Relaxed surfaces of Nb4Sb4Fe5 (P-43m)

Miller indices refer to the conventional cell with roughly a = 6.0 Å. A slab's termination, or an adsorbate's site, needn't be the most stable one. Unless it was free, the lattice is the bulk crystal's, which may come from another functional.

A (110) slab (15 Fe, 12 Nb and 12 Sb atoms, net moment 10.7 μB), relaxed in r2SCAN with the first 13 atoms held:
39
Lattice="5.9941 0 0 0 8.4769 0 0 0 25.4066" pbc="T T F"
Nb 1.481 4.238 11.634
Sb 4.517 4.238 11.628
Nb 1.481 0 11.684
Sb 4.517 0 11.689
Fe 2.997 2.119 11.659
Fe 2.997 6.358 11.659
Fe 0 0 13.778
Sb 1.477 2.089 13.778
Nb 4.514 2.094 13.778
Fe 0 4.238 13.778
Fe 2.997 4.238 13.778
Sb 1.477 6.388 13.778
Nb 4.514 6.383 13.778
Sb 4.57 0 7.212
Sb 4.578 4.238 7.256
Nb 1.516 0 7.431
Fe 2.958 2.121 7.518
Nb 1.533 4.238 7.536
Fe 2.958 6.356 7.518
Fe 3.023 0 9.415
Nb 4.53 2.164 9.486
Fe 0.03 4.238 9.526
Nb 4.53 6.312 9.486
Fe 0.011 0 9.555
Sb 1.45 2.147 9.575
Sb 1.45 6.33 9.575
Sb 4.496 0 15.833
Nb 1.475 0 15.94
Fe 3.011 2.115 15.909
Sb 4.546 4.238 15.902
Fe 3.011 6.362 15.909
Nb 1.524 4.238 16.009
Nb 4.517 2.152 17.901
Nb 4.517 6.325 17.901
Fe 5.883 0 17.971
Fe 0.037 4.238 18
Sb 1.526 2.122 18.209
Sb 1.526 6.355 18.209
Fe 3.069 0 18.289

A (111) slab (15 Fe, 12 Nb and 12 Sb atoms, net moment 10.5 μB), relaxed in r2SCAN with the first 13 atoms held:
39
Lattice="8.4769 0 0 4.2385 7.3412 0 0 0 24.328" pbc="T T F"
Nb 2.145 1.238 10.892
Nb 6.332 1.238 10.892
Nb 4.238 4.865 10.892
Nb 8.477 4.894 10.851
Fe 4.238 2.447 11.747
Fe 8.477 2.447 11.747
Fe 6.358 6.118 11.747
Fe 10.596 6.118 11.747
Sb 0 0 12.649
Sb 4.238 0.035 12.6
Sb 2.15 3.653 12.6
Sb 6.327 3.653 12.6
Fe 8.477 4.894 13.477
Nb 0 0 7.487
Nb 4.238 0.061 7.52
Nb 2.172 3.64 7.52
Nb 6.305 3.64 7.52
Fe 2.137 1.234 8.33
Fe 6.34 1.234 8.33
Fe 4.238 4.873 8.33
Fe 8.477 4.894 8.254
Sb 8.477 2.521 9.079
Sb 6.422 6.081 9.079
Sb 10.532 6.081 9.079
Sb 4.238 2.447 9.155
Fe 0 0 9.883
Nb 4.238 2.447 14.296
Nb 8.477 2.397 14.416
Nb 6.315 6.143 14.416
Nb 10.639 6.143 14.416
Fe 4.238 0.033 15.223
Fe 2.148 3.654 15.223
Fe 6.329 3.654 15.223
Fe 0 0 15.273
Sb 2.07 1.195 16.214
Sb 6.407 1.195 16.214
Sb 8.477 4.894 16.167
Sb 4.238 4.951 16.214
Fe 4.238 2.447 16.804

A (221) slab (30 Fe, 24 Nb and 24 Sb atoms, net moment 21.1 μB), relaxed in r2SCAN with the first 33 atoms held:
78
Lattice="8.4769 0 0 4.2385 12.7154 0 0 0 27.2976" pbc="T T F"
Sb 2.15 5.631 11.409
Sb 6.327 5.631 11.409
Nb 4.238 11.984 11.434
Nb 8.477 12 11.386
Fe 2.119 0.706 11.915
Fe 6.358 0.706 11.915
Fe 8.477 7.064 11.915
Sb 4.238 2.15 12.393
Nb 6.332 8.494 12.421
Nb 10.622 8.494 12.421
Sb 8.477 2.129 12.451
Fe 4.238 9.89 12.915
Fe 8.477 9.89 12.915
Nb 4.238 4.936 13.384
Nb 8.477 4.919 13.432
Sb 6.327 11.282 13.407
Sb 10.627 11.282 13.407
Fe 4.238 0 13.914
Fe 2.119 6.358 13.914
Fe 6.358 6.358 13.914
Nb 2.094 1.43 14.419
Nb 6.383 1.43 14.419
Sb 4.238 7.801 14.391
Sb 8.477 7.781 14.449
Fe 4.238 2.826 14.913
Fe 8.477 2.826 14.913
Sb 2.089 4.218 15.405
Sb 6.388 4.218 15.405
Nb 4.238 10.588 15.382
Nb 8.477 10.571 15.43
Fe 4.238 5.651 15.912
Fe 6.358 12.009 15.912
Fe 10.596 12.009 15.912
Nb 8.477 0.656 7.517
Nb 4.238 0.74 7.618
Fe 2.135 2.038 8.002
Fe 6.342 2.038 8.002
Sb 4.238 3.678 8.281
Sb 8.477 3.671 8.261
Nb 6.321 9.84 8.554
Nb 10.633 9.84 8.554
Fe 8.477 11.233 8.931
Fe 4.238 11.25 8.998
Sb 6.398 12.604 9.41
Sb 10.556 12.604 9.41
Nb 4.238 6.368 9.479
Nb 8.477 6.397 9.453
Fe 8.477 1.453 9.788
Fe 6.362 7.783 9.981
Fe 10.592 7.783 9.981
Nb 2.165 2.879 10.392
Nb 6.312 2.879 10.392
Sb 4.238 9.137 10.43
Sb 8.477 9.204 10.373
Fe 8.477 4.248 10.92
Fe 4.238 4.294 10.893
Sb 8.477 0.71 16.341
Sb 4.238 0.741 16.424
Nb 6.394 7.111 16.484
Nb 10.56 7.111 16.484
Fe 4.238 8.509 16.892
Fe 8.477 8.498 16.944
Nb 8.477 3.472 17.374
Nb 4.238 3.5 17.502
Sb 6.395 9.902 17.544
Sb 10.559 9.902 17.544
Fe 2.079 4.899 17.948
Fe 6.398 4.899 17.948
Fe 4.238 11.248 18.169
Nb 2.157 0.021 18.273
Nb 6.32 0.021 18.273
Sb 4.238 6.367 18.505
Sb 8.477 6.446 18.506
Fe 8.477 1.276 18.845
Fe 4.238 1.4 18.923
Sb 2.132 2.729 19.549
Sb 6.344 2.729 19.549
Fe 8.477 4.195 19.762

A (100) slab (10 Fe, 8 Nb and 8 Sb atoms, net moment 7.6 μB), relaxed in r2SCAN with the first 10 atoms held:
26
Lattice="5.9941 0 0 0 5.9941 0 0 0 26.7682" pbc="T T F"
Sb 1.477 1.477 11.907
Nb 4.514 1.481 11.904
Nb 1.481 4.514 11.904
Sb 4.517 4.517 11.907
Fe 0 0 13.384
Fe 2.997 2.997 13.384
Nb 1.481 1.481 14.865
Sb 4.517 1.477 14.861
Sb 1.477 4.517 14.861
Nb 4.514 4.514 14.865
Fe 2.997 2.997 7.646
Sb 4.598 1.397 8.743
Sb 1.397 4.598 8.743
Nb 1.493 1.493 8.935
Nb 4.501 4.501 8.935
Fe 2.997 2.997 10.279
Fe 2.997 0 10.428
Fe 0 2.997 10.428
Fe 2.997 0 16.371
Fe 0 2.997 16.371
Fe 2.997 2.997 16.42
Nb 4.575 1.419 17.82
Nb 1.419 4.575 17.82
Sb 1.579 1.579 18.082
Sb 4.415 4.415 18.082
Fe 0 0 19.223
